Relaxed structures from a DFT study of these cases:
- S in place of one Ir atom in the top plane of the stepped Ir(211) surface
- S in place of one Ir atom 0.7 Å below the stepped Ir(211) surface
- S in place of one Ir atom 2.2 Å below the stepped Ir(211) surface
- S in place of one Ir atom 4.6 Å below the stepped Ir(211) surface

They can include metastable forms, forms that only their symmetry keeps from distorting, and reference structures, such as a clean host or a free molecule. Many lattices were held, and may come from another functional. Learned potentials proposed many of the starting structures, and made any amorphous part.

A slab (55 Ir and 1 S atoms), relaxed in rev-vdW-DF2 with the first 16 atoms held:
56
Lattice="8.6346 0 0 -1.7269 8.4602 0 0 0 23.7" pbc="T T F"
Ir 4.317 1.762 5.5
Ir 6.044 3.878 5.5
Ir -0.864 5.993 5.5
Ir 0.864 8.108 5.5
Ir 6.908 1.41 6.288
Ir 0 3.525 6.288
Ir 1.727 5.64 6.288
Ir 3.454 7.755 6.288
Ir 0.864 1.058 7.076
Ir 2.59 3.173 7.076
Ir 4.317 5.288 7.076
Ir 6.044 7.403 7.076
Ir 3.454 0.705 7.865
Ir 5.181 2.82 7.865
Ir 6.908 4.935 7.865
Ir 0 7.05 7.865
Ir 6.063 0.334 8.626
Ir 7.788 2.447 8.627
Ir 0.886 4.572 8.63
Ir 2.617 6.685 8.625
Ir 1.743 2.101 9.427
Ir 3.473 4.22 9.432
Ir 5.192 6.339 9.434
Ir -1.714 8.45 9.43
Ir 4.328 1.753 10.207
Ir 6.053 3.872 10.194
Ir -0.855 5.994 10.209
Ir 0.873 8.099 10.203
Ir 6.92 1.414 10.973
Ir 0.009 3.54 10.974
Ir 1.742 5.636 10.971
Ir 3.46 7.751 10.994
Ir 0.871 1.06 11.781
Ir 2.592 3.166 11.783
Ir 4.315 5.284 11.783
Ir 6.05 7.408 11.781
Ir 6.904 4.925 12.526
Ir 0.01 7.059 12.539
Ir 3.471 0.693 12.578
Ir 5.164 2.805 12.562
Ir 6.072 0.318 13.348
Ir 7.783 2.446 13.304
Ir 0.889 4.574 13.306
Ir 2.645 6.699 13.39
Ir 5.212 6.324 14.109
Ir 1.746 2.088 14.187
Ir 3.466 4.242 14.193
Ir 6.893 8.454 14.187
Ir 6.057 3.913 14.83
Ir 0.831 8.076 14.836
Ir 4.273 1.766 14.908
Ir -0.873 6.007 14.851
Ir 6.976 1.501 15.624
Ir -0.056 3.582 15.56
Ir 1.62 5.613 15.558
S 5.187 1.107 16.867

A slab (55 Ir and 1 S atoms), relaxed in rev-vdW-DF2 with the first 16 atoms held:
56
Lattice="8.6346 0 0 -1.7269 8.4602 0 0 0 23.7" pbc="T T F"
Ir 4.317 1.762 5.5
Ir 6.044 3.878 5.5
Ir -0.864 5.993 5.5
Ir 0.864 8.108 5.5
Ir 6.908 1.41 6.288
Ir 0 3.525 6.288
Ir 1.727 5.64 6.288
Ir 3.454 7.755 6.288
Ir 0.864 1.058 7.076
Ir 2.59 3.173 7.076
Ir 4.317 5.288 7.076
Ir 6.044 7.403 7.076
Ir 3.454 0.705 7.865
Ir 5.181 2.82 7.865
Ir 6.908 4.935 7.865
Ir 0 7.05 7.865
Ir 6.063 0.333 8.622
Ir 7.787 2.451 8.63
Ir 0.883 4.57 8.631
Ir 2.614 6.684 8.622
Ir 1.735 2.101 9.421
Ir 3.466 4.216 9.433
Ir 5.194 6.338 9.435
Ir -1.709 8.451 9.419
Ir 4.329 1.754 10.203
Ir 6.051 3.867 10.205
Ir -0.853 5.989 10.202
Ir 0.875 8.098 10.199
Ir 6.919 1.4 10.974
Ir -0.002 3.525 10.996
Ir 1.735 5.631 10.969
Ir 3.466 7.748 10.984
Ir 0.863 1.054 11.785
Ir 2.591 3.164 11.789
Ir 4.319 5.284 11.779
Ir 6.037 7.4 11.792
Ir 5.176 2.819 12.545
Ir 6.898 4.952 12.544
Ir 0.001 7.053 12.533
Ir 3.465 0.696 12.557
Ir 7.788 2.449 13.311
Ir 0.885 4.58 13.31
Ir 2.617 6.706 13.334
Ir 6.058 0.313 13.375
Ir 1.752 2.083 14.2
Ir 3.478 4.175 14.193
Ir 5.159 6.344 14.19
Ir 6.91 8.433 14.19
Ir 4.347 1.719 14.848
Ir 0.851 8.107 14.831
Ir 6.086 3.86 14.873
Ir -0.842 6.018 14.859
Ir 6.923 1.499 15.555
Ir -0.04 3.585 15.562
Ir 1.659 5.654 15.574
S 3.927 5.552 16.053

A slab (55 Ir and 1 S atoms), relaxed in rev-vdW-DF2 with the first 16 atoms held:
56
Lattice="8.6346 0 0 -1.7269 8.4602 0 0 0 23.7" pbc="T T F"
Ir 4.317 1.762 5.5
Ir 6.044 3.878 5.5
Ir -0.864 5.993 5.5
Ir 0.864 8.108 5.5
Ir 6.908 1.41 6.288
Ir 0 3.525 6.288
Ir 1.727 5.64 6.288
Ir 3.454 7.755 6.288
Ir 0.864 1.058 7.076
Ir 2.59 3.173 7.076
Ir 4.317 5.288 7.076
Ir 6.044 7.403 7.076
Ir 3.454 0.705 7.865
Ir 5.181 2.82 7.865
Ir 6.908 4.935 7.865
Ir 0 7.05 7.865
Ir 6.062 0.34 8.625
Ir 7.792 2.452 8.617
Ir 0.884 4.565 8.628
Ir 2.612 6.681 8.615
Ir 1.739 2.103 9.427
Ir 3.468 4.221 9.433
Ir 5.19 6.338 9.421
Ir -1.718 8.453 9.43
Ir 4.325 1.758 10.213
Ir 6.056 3.879 10.2
Ir -0.86 6 10.206
Ir 0.869 8.098 10.2
Ir 6.914 1.407 10.97
Ir 0.005 3.525 10.978
Ir 1.731 5.635 10.973
Ir 3.458 7.751 10.967
Ir 0.872 1.043 11.78
Ir 2.601 3.16 11.801
Ir 4.317 5.28 11.796
Ir 6.047 7.394 11.78
Ir -0.013 7.055 12.539
Ir 3.468 0.721 12.579
Ir 5.188 2.797 12.557
Ir 6.879 4.931 12.558
Ir 6.03 0.356 13.302
Ir 7.791 2.441 13.325
Ir 0.888 4.568 13.323
Ir 2.611 6.688 13.326
Ir 1.709 2.076 14.138
Ir 3.435 4.213 14.174
Ir 5.195 6.371 14.16
Ir -1.719 8.453 14.209
Ir 0.855 8.091 14.83
Ir 6.105 3.853 14.922
Ir -0.857 5.992 14.868
Ir 6.807 1.348 15.541
Ir 3.395 7.907 15.529
Ir -0.009 3.575 15.571
Ir 1.659 5.707 15.59
S 4.269 3.413 16.124

A slab (55 Ir and 1 S atoms), relaxed in rev-vdW-DF2 with the first 16 atoms held:
56
Lattice="8.6346 0 0 -1.7269 8.4602 0 0 0 23.7" pbc="T T F"
Ir 4.317 1.762 5.5
Ir 6.044 3.878 5.5
Ir -0.864 5.993 5.5
Ir 0.864 8.108 5.5
Ir 6.908 1.41 6.288
Ir 0 3.525 6.288
Ir 1.727 5.64 6.288
Ir 3.454 7.755 6.288
Ir 0.864 1.058 7.076
Ir 2.59 3.173 7.076
Ir 4.317 5.288 7.076
Ir 6.044 7.403 7.076
Ir 3.454 0.705 7.865
Ir 5.181 2.82 7.865
Ir 6.908 4.935 7.865
Ir 0 7.05 7.865
Ir 6.061 0.338 8.626
Ir 7.792 2.45 8.621
Ir 0.884 4.561 8.629
Ir 2.611 6.678 8.613
Ir 1.739 2.101 9.432
Ir 3.469 4.217 9.431
Ir 5.19 6.336 9.426
Ir -1.718 8.453 9.429
Ir 4.326 1.757 10.213
Ir 6.061 3.88 10.198
Ir -0.855 6.004 10.195
Ir 0.87 8.099 10.195
Ir 6.913 1.404 10.97
Ir 0.003 3.521 10.983
Ir 1.725 5.632 10.98
Ir 3.454 7.748 10.967
Ir 0.857 1.051 11.792
Ir 2.604 3.153 11.799
Ir 4.314 5.268 11.795
Ir 6.038 7.4 11.779
Ir 5.192 2.806 12.545
Ir 6.891 4.952 12.532
Ir -0.003 7.054 12.523
Ir 3.464 0.72 12.573
Ir 6.036 0.348 13.298
Ir 0.902 4.552 13.328
Ir 2.617 6.665 13.315
Ir 7.777 2.428 13.363
Ir 1.7 2.064 14.14
Ir 3.468 4.129 14.231
Ir 5.179 6.368 14.162
Ir 6.894 8.451 14.193
Ir 0.868 8.096 14.822
Ir 6.148 4 14.864
Ir -0.848 6.028 14.859
Ir 6.421 1.5 15.53
Ir 3.374 7.794 15.534
Ir 0.008 3.599 15.577
Ir 1.665 5.689 15.584
S 4.564 2.924 16.059

A slab (55 Ir and 1 S atoms), relaxed in rev-vdW-DF2 with the first 16 atoms held:
56
Lattice="8.6346 0 0 -1.7269 8.4602 0 0 0 23.7" pbc="T T F"
Ir 4.317 1.762 5.5
Ir 6.044 3.878 5.5
Ir -0.864 5.993 5.5
Ir 0.864 8.108 5.5
Ir 6.908 1.41 6.288
Ir 0 3.525 6.288
Ir 1.727 5.64 6.288
Ir 3.454 7.755 6.288
Ir 0.864 1.058 7.076
Ir 2.59 3.173 7.076
Ir 4.317 5.288 7.076
Ir 6.044 7.403 7.076
Ir 3.454 0.705 7.865
Ir 5.181 2.82 7.865
Ir 6.908 4.935 7.865
Ir 0 7.05 7.865
Ir 6.061 0.339 8.621
Ir 7.793 2.451 8.617
Ir 0.884 4.565 8.627
Ir 2.611 6.679 8.617
Ir 1.741 2.101 9.435
Ir 3.471 4.219 9.435
Ir 5.193 6.339 9.42
Ir -1.718 8.45 9.42
Ir 4.328 1.754 10.21
Ir 6.053 3.873 10.197
Ir -0.866 5.995 10.212
Ir 0.87 8.1 10.197
Ir 6.913 1.404 10.967
Ir 0.001 3.523 10.971
Ir 1.729 5.639 10.971
Ir 3.461 7.751 10.967
Ir 0.867 1.054 11.792
Ir 2.604 3.161 11.792
Ir 4.322 5.284 11.792
Ir 6.044 7.403 11.786
Ir 6.894 4.943 12.538
Ir -0.011 7.062 12.538
Ir 3.47 0.716 12.584
Ir 5.173 2.801 12.584
Ir 6.035 0.359 13.306
Ir 7.782 2.442 13.325
Ir 0.875 4.573 13.29
Ir 2.617 6.691 13.325
Ir 1.757 2.083 14.162
Ir 3.491 4.207 14.162
Ir 5.193 6.325 14.199
Ir -1.705 8.452 14.199
Ir 6.081 3.883 14.836
Ir 0.865 8.07 14.836
Ir -0.859 5.988 14.868
Ir 6.746 1.412 15.524
Ir 3.419 7.912 15.524
Ir -0.05 3.561 15.583
Ir 1.681 5.681 15.583
S 2.282 3.424 16.121

A slab (55 Ir and 1 S atoms), relaxed in rev-vdW-DF2 with the first 16 atoms held:
56
Lattice="8.6346 0 0 -1.7269 8.4602 0 0 0 23.7" pbc="T T F"
Ir 4.317 1.762 5.5
Ir 6.044 3.878 5.5
Ir -0.864 5.993 5.5
Ir 0.864 8.108 5.5
Ir 6.908 1.41 6.288
Ir 0 3.525 6.288
Ir 1.727 5.64 6.288
Ir 3.454 7.755 6.288
Ir 0.864 1.058 7.076
Ir 2.59 3.173 7.076
Ir 4.317 5.288 7.076
Ir 6.044 7.403 7.076
Ir 3.454 0.705 7.865
Ir 5.181 2.82 7.865
Ir 6.908 4.935 7.865
Ir 0 7.05 7.865
Ir 6.067 0.334 8.624
Ir 7.79 2.451 8.616
Ir 0.879 4.57 8.621
Ir 2.61 6.682 8.616
Ir 1.741 2.102 9.428
Ir 3.469 4.219 9.429
Ir 5.195 6.343 9.437
Ir -1.722 8.447 9.437
Ir 4.347 1.738 10.21
Ir 6.049 3.871 10.207
Ir -0.857 5.988 10.202
Ir 0.871 8.104 10.207
Ir 6.931 1.408 10.97
Ir 0.017 3.521 10.965
Ir 1.734 5.624 10.965
Ir 3.46 7.733 10.97
Ir 0.837 1.046 11.788
Ir 2.603 3.163 11.782
Ir 4.323 5.316 11.788
Ir 6.032 7.413 11.834
Ir 3.453 0.696 12.533
Ir 5.19 2.823 12.533
Ir 6.899 4.943 12.534
Ir -0.009 7.057 12.534
Ir 7.839 2.495 13.304
Ir 0.89 4.561 13.306
Ir 2.577 6.626 13.304
S 5.627 0.694 13.7
Ir 1.721 2.109 14.206
Ir 3.459 4.237 14.205
Ir 5.207 6.295 14.203
Ir -1.672 8.445 14.203
Ir -0.865 5.995 14.847
Ir 6.05 3.862 14.871
Ir 0.88 8.106 14.871
Ir 4.212 1.849 15.005
Ir 6.926 1.414 15.507
Ir 3.453 7.737 15.507
Ir -0.056 3.572 15.572
Ir 1.669 5.685 15.572

A slab (55 Ir and 1 S atoms), relaxed in rev-vdW-DF2 with the first 16 atoms held:
56
Lattice="8.6346 0 0 -1.7269 8.4602 0 0 0 23.7" pbc="T T F"
Ir 4.317 1.762 5.5
Ir 6.044 3.878 5.5
Ir -0.864 5.993 5.5
Ir 0.864 8.108 5.5
Ir 6.908 1.41 6.288
Ir 0 3.525 6.288
Ir 1.727 5.64 6.288
Ir 3.454 7.755 6.288
Ir 0.864 1.058 7.076
Ir 2.59 3.173 7.076
Ir 4.317 5.288 7.076
Ir 6.044 7.403 7.076
Ir 3.454 0.705 7.865
Ir 5.181 2.82 7.865
Ir 6.908 4.935 7.865
Ir 0 7.05 7.865
Ir 6.063 0.337 8.62
Ir 7.797 2.456 8.611
Ir 0.889 4.562 8.616
Ir 2.607 6.675 8.61
Ir 1.738 2.101 9.437
Ir 3.47 4.223 9.437
Ir 5.195 6.333 9.432
Ir -1.712 8.448 9.432
Ir 4.324 1.757 10.214
Ir 6.054 3.87 10.203
Ir -0.852 5.983 10.201
Ir 0.873 8.1 10.203
Ir 6.94 1.452 10.982
Ir 0.021 3.525 10.975
Ir 1.731 5.62 10.975
Ir 3.419 7.715 10.982
Ir 0.866 1.052 11.807
Ir 2.596 3.169 11.798
Ir 4.324 5.286 11.807
Ir 6.083 7.372 11.854
Ir 6.911 4.931 12.539
Ir 0.005 7.048 12.539
Ir 3.43 0.723 12.571
Ir 5.159 2.84 12.571
S 6.169 0.249 12.81
Ir 0.897 4.556 13.341
Ir 7.824 2.481 13.353
Ir 2.589 6.644 13.353
Ir 1.751 2.1 14.221
Ir 3.474 4.21 14.222
Ir 5.207 6.288 14.28
Ir -1.665 8.447 14.28
Ir 4.34 1.744 14.876
Ir 6.051 3.837 14.877
Ir -0.857 5.988 14.863
Ir 0.905 8.109 14.876
Ir 6.876 1.404 15.508
Ir 3.455 7.789 15.508
Ir -0.048 3.561 15.594
Ir 1.683 5.681 15.594

A slab (55 Ir and 1 S atoms), relaxed in rev-vdW-DF2 with the first 16 atoms held:
56
Lattice="8.6346 0 0 -1.7269 8.4602 0 0 0 23.7" pbc="T T F"
Ir 4.317 1.762 5.5
Ir 6.044 3.878 5.5
Ir -0.864 5.993 5.5
Ir 0.864 8.108 5.5
Ir 6.908 1.41 6.288
Ir 0 3.525 6.288
Ir 1.727 5.64 6.288
Ir 3.454 7.755 6.288
Ir 0.864 1.058 7.076
Ir 2.59 3.173 7.076
Ir 4.317 5.288 7.076
Ir 6.044 7.403 7.076
Ir 3.454 0.705 7.865
Ir 5.181 2.82 7.865
Ir 6.908 4.935 7.865
Ir 0 7.05 7.865
Ir 6.067 0.334 8.628
Ir 7.787 2.443 8.625
Ir 0.876 4.573 8.621
Ir 2.618 6.687 8.626
Ir 1.743 2.106 9.424
Ir 3.466 4.216 9.424
Ir 5.192 6.342 9.437
Ir -1.721 8.45 9.437
Ir 4.34 1.744 10.213
Ir 6.054 3.871 10.2
Ir -0.857 5.987 10.204
Ir 0.872 8.1 10.2
Ir 6.919 1.4 11.007
Ir 0.008 3.522 10.972
Ir 1.731 5.633 10.972
Ir 3.466 7.746 11.008
Ir 0.854 1.053 11.784
Ir 2.598 3.166 11.788
Ir 4.319 5.297 11.783
Ir 6.023 7.42 11.8
Ir 3.483 0.699 12.535
Ir 5.192 2.792 12.535
Ir 6.893 4.945 12.529
Ir -0.013 7.061 12.529
Ir 7.781 2.44 13.304
Ir 0.893 4.558 13.317
Ir 2.619 6.693 13.304
Ir 1.748 2.094 14.203
Ir 3.478 4.213 14.204
Ir 5.188 6.337 14.169
Ir -1.718 8.453 14.169
Ir 4.339 1.744 14.789
Ir 6.038 3.872 14.829
Ir -0.813 5.95 14.842
Ir 0.868 8.114 14.828
Ir 6.816 1.446 15.456
Ir -0.043 3.549 15.549
Ir 1.694 5.678 15.549
Ir 3.399 7.837 15.456
S 5.656 7.719 16.123

A slab (55 Ir and 1 S atoms), relaxed in rev-vdW-DF2 with the first 16 atoms held:
56
Lattice="8.6346 0 0 -1.7269 8.4602 0 0 0 23.7" pbc="T T F"
Ir 4.317 1.762 5.5
Ir 6.044 3.878 5.5
Ir -0.864 5.993 5.5
Ir 0.864 8.108 5.5
Ir 6.908 1.41 6.288
Ir 0 3.525 6.288
Ir 1.727 5.64 6.288
Ir 3.454 7.755 6.288
Ir 0.864 1.058 7.076
Ir 2.59 3.173 7.076
Ir 4.317 5.288 7.076
Ir 6.044 7.403 7.076
Ir 3.454 0.705 7.865
Ir 5.181 2.82 7.865
Ir 6.908 4.935 7.865
Ir 0 7.05 7.865
Ir 6.071 0.332 8.626
Ir 7.797 2.445 8.626
Ir 0.877 4.536 8.627
Ir 2.64 6.694 8.627
Ir -1.719 8.453 9.441
Ir 1.744 2.113 9.455
Ir 3.492 4.198 9.461
Ir 5.186 6.328 9.455
Ir 4.328 1.749 10.216
Ir 6.059 3.869 10.217
Ir -0.867 5.979 10.223
Ir 0.875 8.113 10.223
S 1.545 5.79 10.504
Ir 6.924 1.396 11
Ir -0.003 3.461 11.016
Ir 3.516 7.77 11.016
Ir 0.884 1.043 11.817
Ir 2.609 3.152 11.825
Ir 4.341 5.272 11.825
Ir 6.062 7.384 11.816
Ir 3.472 0.668 12.564
Ir 5.185 2.816 12.552
Ir 6.946 4.924 12.564
Ir -0.005 7.053 12.601
Ir 6.089 0.323 13.345
Ir 7.808 2.429 13.345
Ir 0.906 4.562 13.337
Ir 2.618 6.659 13.337
Ir 1.761 2.089 14.224
Ir 3.472 4.215 14.193
Ir 5.212 6.316 14.224
Ir -1.707 8.443 14.235
Ir 4.337 1.753 14.877
Ir 6.057 3.859 14.876
Ir -0.848 5.979 14.897
Ir 0.879 8.094 14.898
Ir 6.866 1.443 15.609
Ir -0.055 3.55 15.578
Ir 1.682 5.675 15.587
Ir 3.417 7.803 15.578
